Relaxed point defects in CsBiS2 (P21/c)

Each is one defect in a periodic cell, named by the atoms that it adds and removes. Nearby atoms may have rearranged, and its site needn't be the most stable one. Unless it was free, the lattice is the bulk crystal's, which may come from another functional.

Cs in place of one S atom (Bi12Cs13S23, charge +1), loosely relaxed in r2SCAN:
48
Lattice="0 -9.6105 0 -6.4055 0 -7.246 11.0736 0 -14.4952" pbc="T T T"
Bi 4.667 -6.392 -21.13
Bi 3.328 -1.567 -19.139
S 5.938 -6.548 -18.589
Bi 4.317 -7.947 -17.173
S 5.323 -0.717 -17.249
S 9.498 -5.794 -16.204
Cs 6.259 -4.182 -16.107
Cs 0.513 -9.014 -16.027
S 2.06 -5.697 -15.887
Cs 8.47 -9.084 -15.827
Bi 2.62 -3.265 -15.461
S 5.544 -7.392 -14.791
S 8.434 -2.604 -14.151
S 0.582 -2.531 -14.146
Bi 3.549 -6.52 -13.438
S 4.192 -4.076 -13.058
Cs 5.621 -0.761 -12.786
Cs -0.179 -5.562 -12.374
S 1.292 -8.839 -12.255
Cs 7.623 -5.541 -12.257
S 8.859 -8.849 -12.144
Bi 1.894 -1.676 -11.87
S -3.041 -7.291 -11.191
S 4.825 -7.284 -11.15
S -0.166 -2.402 -10.573
S 7.774 -2.423 -10.493
Bi 2.799 -8.089 -9.828
Cs -2.988 -3.996 -9.689
S 3.461 -0.908 -9.469
Cs 4.886 -4.17 -9.313
S -4.593 -0.778 -9.269
Cs -1.062 -8.994 -8.861
S 0.417 -5.687 -8.61
Bi 1.036 -3.26 -8.226
S -4.043 -6.564 -7.672
S 4.192 -7.204 -7.59
S -1.025 -2.421 -6.898
Bi 2.148 -6.53 -6.266
S 2.553 -4.033 -5.851
Cs 4.179 -0.712 -5.757
Cs -3.592 -9.25 -5.558
Cs -4.268 -3.332 -5.617
Cs -1.309 -5.554 -5.196
S -0.161 -8.784 -5.063
Bi 0.25 -1.639 -4.58
S -1.868 -2.304 -3.35
Bi 1.283 -7.969 -2.584
Bi -0.721 -3.538 -1.027

Cs in place of one S atom (Bi12Cs13S23, charge +3), relaxed in r2SCAN:
48
Lattice="0 -9.6105 0 -6.4055 0 -7.246 11.0736 0 -14.4952" pbc="T T T"
Bi 4.164 -6.361 -20.961
Bi 3.659 -1.387 -18.863
S 5.077 -5.866 -18.465
Bi 3.883 -7.552 -16.904
S 5.087 -0.514 -16.887
Cs 6.71 -4.15 -15.971
Cs 0.407 -9.03 -15.863
S 1.93 -5.709 -15.767
Cs 8.774 -0.206 -15.704
Bi 2.777 -3.285 -15.486
S 5.45 -7.215 -14.815
S 9.921 -3.737 -14.234
S 0.783 -2.507 -14.162
Bi 3.577 -6.343 -13.254
S 4.355 -3.908 -13.082
Cs 5.68 -0.542 -12.707
S 9.175 -8.75 -12.378
Cs -0.198 -5.564 -12.43
S 1.377 -8.771 -12.236
Cs 7.492 -5.347 -12.013
Bi 2.036 -1.607 -11.865
S -3.245 -7.453 -11.15
S 4.856 -7.178 -11.062
S -0.036 -2.405 -10.622
S 7.951 -2.232 -10.515
Bi 2.787 -8.043 -9.787
Cs -2.73 -4.24 -9.722
S 3.494 -0.855 -9.424
Cs 4.941 -4.082 -9.201
Cs -1.063 -9.033 -8.95
S 0.469 -5.727 -8.718
Bi 1.137 -3.3 -8.339
S 4.12 -7.143 -7.506
S -4.603 -6.335 -7.462
S -0.924 -2.381 -7.099
Bi 2.037 -6.57 -6.214
Cs -4.289 -2.821 -6.207
Cs -1.501 -5.603 -5.762
S 2.36 -4.077 -5.701
Cs 4.241 -0.757 -5.729
S -0.366 -8.927 -4.903
Cs -3.832 -8.502 -4.708
Bi 0.326 -1.821 -4.746
S -1.776 -2.818 -3.55
Bi 1.04 -8.296 -2.698
S -1.577 -6.432 -2.197
S 1.599 -1.179 -2.185
Bi -0.214 -4.309 -2.057

Cs in place of one S atom (Bi12Cs13S23, charge -1), loosely relaxed in r2SCAN:
48
Lattice="0 -9.6105 0 -6.4055 0 -7.246 11.0736 0 -14.4952" pbc="T T T"
Bi 4.603 -7.45 -21.013
S 5.114 -3.838 -19.836
Bi 3.387 -1.487 -19.157
Cs 7.149 -6.37 -18.445
Bi 4.052 -7.892 -17.07
S 5.053 -0.696 -16.983
Cs 6.208 -3.659 -16.193
Cs 8.292 -9.251 -16.074
Cs 0.463 -8.923 -16.135
S 2.08 -5.472 -15.982
S 9.823 -5.936 -15.54
Bi 2.55 -3.012 -15.513
S 5.807 -6.914 -15.079
S 8.544 -2.393 -14.205
S 0.457 -2.347 -14.214
Bi 3.643 -6.458 -13.817
S 3.994 -3.942 -13.155
Cs 5.636 -0.559 -13
Cs -0.118 -5.435 -12.46
Cs 7.799 -5.345 -12.385
S 1.224 -8.69 -12.246
S 8.805 -8.619 -12.24
Bi 1.852 -1.543 -11.966
S 4.838 -7.192 -11.321
S -2.997 -7.285 -11.185
S -0.14 -2.329 -10.587
S 7.725 -2.288 -10.613
Bi 2.86 -7.978 -9.952
S 3.483 -0.83 -9.605
Cs 4.946 -4.128 -9.476
Cs -2.923 -4.253 -9.434
S -4.522 -1.072 -9.314
Cs -1.008 -8.887 -8.876
S 0.505 -5.591 -8.811
Bi 1.181 -3.203 -8.325
S 4.302 -7.141 -7.646
S -3.785 -7.218 -7.323
S -0.816 -2.268 -7.019
Bi 2.343 -6.584 -6.161
S 2.583 -4.056 -5.825
Cs -0.976 -5.399 -5.683
Cs -3.764 -0.983 -5.707
Cs 4.129 -0.686 -5.719
S -0.754 -8.828 -4.479
Bi 0.201 -1.584 -4.446
S -1.67 -2.865 -3.313
Bi 1.227 -8.21 -2.131
Bi -0.399 -3.502 -0.562

Cs in place of one S atom (Bi12Cs13S23, charge +2, atomic moments summing to 0.6 μB), loosely relaxed in r2SCAN:
48
Lattice="0 -9.6105 0 -6.4055 0 -7.246 11.0736 0 -14.4952" pbc="T T T"
Bi 4.641 -6.656 -20.99
Bi 3.444 -1.45 -19.17
S 5.98 -6.629 -18.544
S 5.333 -0.704 -17.205
Bi 4.308 -7.935 -17.083
S 9.537 -5.804 -16.1
Cs 6.278 -4.205 -16.061
Cs 0.495 -8.955 -15.986
Cs 8.412 -9.092 -15.941
S 2.11 -5.651 -15.927
Bi 2.674 -3.226 -15.446
S 5.551 -7.388 -14.761
S 8.532 -2.585 -14.185
S 0.611 -2.519 -14.161
Bi 3.54 -6.505 -13.417
S 4.182 -4.058 -13.051
Cs 5.668 -0.735 -12.77
Cs -0.196 -5.546 -12.382
S 8.99 -8.715 -12.28
S 1.263 -8.825 -12.231
Cs 7.571 -5.432 -12.206
Bi 1.898 -1.659 -11.863
S -3.087 -7.324 -11.171
S 4.809 -7.261 -11.147
S -0.167 -2.423 -10.58
S 7.893 -2.268 -10.529
Bi 2.778 -8.075 -9.829
Cs -2.959 -4.068 -9.671
S 3.451 -0.888 -9.463
Cs 4.911 -4.132 -9.308
S -4.692 -0.829 -9.277
Cs -1.047 -9.004 -8.911
S 0.383 -5.677 -8.58
Bi 1.006 -3.25 -8.232
S 4.154 -7.155 -7.581
S -4.125 -6.601 -7.602
S -1.054 -2.407 -6.873
Bi 2.115 -6.491 -6.26
S 2.52 -3.997 -5.811
Cs 4.22 -0.694 -5.784
Cs -4.363 -3.436 -5.678
Cs -3.583 -9.366 -5.597
Cs -1.364 -5.626 -5.199
S -0.189 -8.835 -5.029
Bi 0.316 -1.684 -4.625
S -1.845 -2.469 -3.386
Bi 1.218 -8.012 -2.633
Bi -0.747 -3.429 -1.232

Cs in place of one Bi atom (Bi11Cs13S24, charge -2), relaxed in r2SCAN:
48
Lattice="0 -9.6105 0 -6.4055 0 -7.246 11.0736 0 -14.4952" pbc="T T T"
Cs 4.728 -6.465 -20.617
S 5.441 -3.28 -20.25
Bi 3.313 -1.657 -19.093
S 6.548 -7.582 -18.118
Bi 4.375 -8.105 -17.004
Cs 6.571 -4.091 -16.721
S 4.61 -1.001 -16.444
Cs 0.54 -9.073 -16.129
Cs 8.586 -8.807 -15.74
S 1.848 -5.799 -15.729
Bi 2.543 -3.314 -15.561
S 5.545 -7.15 -14.689
S 0.565 -2.408 -14.213
S 8.398 -2.409 -14.153
Bi 3.479 -6.436 -13.395
S 4.053 -3.978 -12.994
Cs 5.63 -0.694 -12.858
Cs -0.185 -5.463 -12.501
S 1.221 -8.773 -12.251
Cs 7.503 -5.498 -12.343
S 8.958 -8.757 -12.063
Bi 1.875 -1.624 -11.939
S -2.94 -7.109 -11.27
S 4.806 -7.276 -11.096
S -0.149 -2.437 -10.621
S 7.616 -2.616 -10.54
Bi 2.799 -8.119 -9.792
S -4.315 -0.797 -9.667
S 3.502 -0.966 -9.537
Cs -3.035 -4.087 -9.422
Cs 4.826 -4.254 -9.224
Cs -0.909 -8.998 -8.916
S 0.778 -5.684 -8.832
Bi 1.161 -3.214 -8.288
S -3.542 -7.163 -7.733
S 4.107 -7.35 -7.53
S -0.927 -2.641 -6.954
Bi 2.107 -6.406 -6.243
S 2.851 -3.937 -6.018
Cs -3.592 -0.495 -5.91
Cs 4.151 -0.667 -5.631
S 0.045 -8.739 -5.441
Cs -1.875 -5.564 -5.15
Bi 0.336 -1.526 -4.677
S -1.782 -1.907 -3.347
Bi 1.549 -7.897 -2.503
S -1.089 -5.334 -1.744
Bi -0.498 -3.004 -0.947

Cs in place of one Bi atom (Bi11Cs13S24, charge -1, atomic moments summing to 0.6 μB), relaxed in r2SCAN:
48
Lattice="0 -9.6105 0 -6.4055 0 -7.246 11.0736 0 -14.4952" pbc="T T T"
Cs 4.749 -6.355 -20.611
S 5.23 -3.123 -19.947
Bi 3.251 -1.608 -19.079
S 6.584 -7.505 -18.137
Bi 4.411 -8.029 -17.03
Cs 6.547 -4.1 -16.67
S 4.577 -0.969 -16.616
Cs 0.551 -9.072 -16.099
S 1.877 -5.807 -15.775
Cs 8.616 -8.705 -15.745
Bi 2.588 -3.356 -15.523
S 5.535 -7.259 -14.678
S 0.593 -2.453 -14.219
S 8.353 -2.338 -14.176
Bi 3.471 -6.485 -13.394
S 4.093 -4.014 -13.075
Cs 5.576 -0.711 -12.84
Cs -0.181 -5.473 -12.476
Cs 7.486 -5.471 -12.392
S 1.266 -8.799 -12.278
S 8.996 -8.738 -12.135
Bi 1.884 -1.647 -11.917
S -2.93 -7.156 -11.272
S 4.808 -7.249 -11.107
S 7.638 -2.599 -10.554
S -0.153 -2.422 -10.6
Bi 2.814 -8.128 -9.792
S 3.539 -0.967 -9.563
S -4.325 -0.822 -9.646
Cs -3.001 -4.115 -9.474
Cs 4.821 -4.256 -9.205
Cs -0.915 -9.005 -8.909
S 0.787 -5.676 -8.824
Bi 1.125 -3.215 -8.247
S -3.569 -7.168 -7.731
S 4.132 -7.356 -7.541
S -0.977 -2.699 -6.891
Bi 2.135 -6.427 -6.248
S 2.855 -3.962 -6.003
Cs -3.599 -0.482 -5.878
Cs 4.171 -0.685 -5.645
S 0.079 -8.831 -5.455
Cs -1.742 -5.74 -5.173
Bi 0.365 -1.591 -4.662
S -1.787 -1.864 -3.278
Bi 1.55 -7.924 -2.515
S -1.135 -5.272 -1.755
Bi -0.614 -2.917 -1.059

Bi in place of one S atom (Bi13Cs12S23, charge -1), loosely relaxed in r2SCAN:
48
Lattice="0 -9.6105 0 -6.4055 0 -7.246 11.0736 0 -14.4952" pbc="T T T"
Bi 5.082 -6.611 -20.781
Bi 5.643 -3.799 -20.002
Bi 3.375 -1.619 -19.132
S 6.373 -7.325 -18.422
Bi 4.27 -8.05 -17.149
S 4.83 -0.913 -16.712
Cs 6.529 -4.227 -16.277
Cs 0.519 -8.989 -16.106
Cs 8.447 -8.91 -16.063
S 1.904 -5.718 -15.781
Bi 2.615 -3.269 -15.578
S 5.599 -7.246 -14.732
S 0.619 -2.392 -14.218
S 8.507 -2.297 -14.243
Bi 3.583 -6.409 -13.448
S 4.212 -3.955 -13.102
Cs 5.712 -0.654 -12.901
Cs -0.213 -5.48 -12.492
Cs 7.71 -5.442 -12.442
S 1.212 -8.768 -12.234
S 9.09 -8.615 -12.124
Bi 1.893 -1.6 -11.939
S -3.06 -7.2 -11.186
S 4.835 -7.24 -11.115
S 7.711 -2.487 -10.571
S -0.134 -2.429 -10.627
Bi 2.802 -8.059 -9.82
S 3.469 -0.895 -9.487
S -4.491 -0.808 -9.481
Cs -3.016 -4.073 -9.4
Cs 4.91 -4.184 -9.298
Cs -1.011 -8.958 -8.877
S 0.547 -5.686 -8.692
Bi 1.156 -3.231 -8.314
S -3.785 -7.041 -7.641
S 4.081 -7.254 -7.523
S -0.887 -2.458 -7.013
Bi 2.047 -6.409 -6.231
S 2.72 -3.96 -5.916
Cs -3.627 -0.451 -5.833
Cs 4.15 -0.684 -5.682
S -0.207 -8.715 -5.123
Cs -1.756 -5.455 -5.092
Bi 0.26 -1.577 -4.647
S -1.847 -2.249 -3.465
Bi 1.317 -7.971 -2.582
S -1.182 -5.654 -1.347
Bi -0.484 -3.211 -0.938

Bi in place of one Cs atom (Bi13Cs11S24, charge +2), loosely relaxed in r2SCAN:
48
Lattice="0 -9.6105 0 -6.4055 0 -7.246 11.0736 0 -14.4952" pbc="T T T"
Bi 5.194 -6.365 -20.752
S 2.859 -8.663 -19.263
S 6.551 -6.939 -18.542
Bi 3.901 -1.12 -18.293
S 1.897 -2.463 -17.626
Bi 4.337 -7.193 -17.077
Bi 7.351 -4.565 -16.531
Cs 8.236 -9.105 -16.209
S 4.51 -9.551 -15.994
Cs 0.658 -9.041 -15.957
S 1.924 -5.793 -15.659
Bi 2.779 -3.469 -15.105
S 5.888 -6.255 -15.047
S 8.099 -2.861 -14.61
S 0.672 -2.405 -14.191
Bi 3.593 -6.794 -13.313
Cs 5.986 -0.87 -12.576
S 3.294 -4.42 -12.458
S 1.469 -8.535 -12.329
Cs -0.279 -5.391 -12.34
Cs 7.832 -5.439 -12.203
Bi 1.995 -1.491 -11.942
S -3.286 -7.485 -11.231
S 5.069 -7.362 -11.152
S -0.043 -2.177 -10.625
Bi 2.993 -8.031 -9.775
Cs -3.025 -4.191 -9.509
S 3.563 -0.89 -9.528
Cs 5.019 -4.213 -9.186
Cs -1.016 -8.86 -8.887
S 0.488 -5.657 -8.762
Bi 1.157 -3.245 -8.361
S -4.013 -7.183 -7.73
S 4.189 -7.229 -7.486
S -0.957 -2.407 -7.174
Bi 2.023 -6.529 -6.307
S -5.369 -3.873 -6.312
Cs -3.799 -0.657 -6.022
S 2.514 -4.076 -5.836
Cs 4.13 -0.8 -5.814
Cs -1.712 -5.51 -5.615
S -0.473 -8.878 -5.097
Bi 0.133 -1.724 -4.808
S -2.01 -2.524 -3.595
Bi 0.997 -8.138 -2.73
S 1.398 -0.994 -2.148
S -1.442 -5.717 -1.7
Bi -0.631 -3.183 -1.208

Bi in place of one Cs atom (Bi13Cs11S24, charge +1, atomic moments summing to 0.6 μB), loosely relaxed in r2SCAN:
48
Lattice="0 -9.6105 0 -6.4055 0 -7.246 11.0736 0 -14.4952" pbc="T T T"
Bi 5.215 -6.348 -20.721
S 2.848 -8.64 -19.223
S 6.521 -6.944 -18.493
Bi 3.824 -1.21 -18.4
S 1.763 -2.441 -17.667
Bi 4.302 -7.304 -16.967
Bi 7.313 -4.664 -16.49
Cs 8.261 -9.099 -16.169
S 4.56 -0.178 -16.095
Cs 0.619 -9.034 -15.967
S 1.966 -5.776 -15.708
Bi 2.802 -3.407 -15.187
S 5.94 -6.334 -15.003
S 8.104 -2.893 -14.594
S 0.664 -2.415 -14.204
Bi 3.464 -6.706 -13.282
S 3.553 -4.154 -12.577
Cs 5.856 -0.871 -12.63
Cs -0.26 -5.437 -12.364
S 1.475 -8.612 -12.332
Cs 7.789 -5.443 -12.181
Bi 1.928 -1.599 -11.936
S -3.234 -7.456 -11.223
S 5.011 -7.344 -11.152
S -0.142 -2.301 -10.616
Bi 2.944 -8.061 -9.818
Cs -3.033 -4.189 -9.495
S 3.512 -0.912 -9.499
Cs 5.001 -4.212 -9.205
Cs -1.01 -8.89 -8.902
S 0.451 -5.676 -8.72
Bi 1.116 -3.248 -8.374
S -3.971 -7.191 -7.682
S 4.17 -7.222 -7.501
S -0.948 -2.368 -7.14
Bi 2.032 -6.511 -6.301
S -5.315 -3.875 -6.3
Cs -3.797 -0.639 -5.959
S 2.55 -4.06 -5.848
Cs 4.141 -0.782 -5.819
Cs -1.723 -5.453 -5.569
S -0.452 -8.8 -5.079
Bi 0.198 -1.638 -4.797
S -1.915 -2.451 -3.59
Bi 1.055 -8.088 -2.699
S 1.477 -0.947 -2.153
S -1.34 -5.668 -1.775
Bi -0.64 -3.161 -1.212
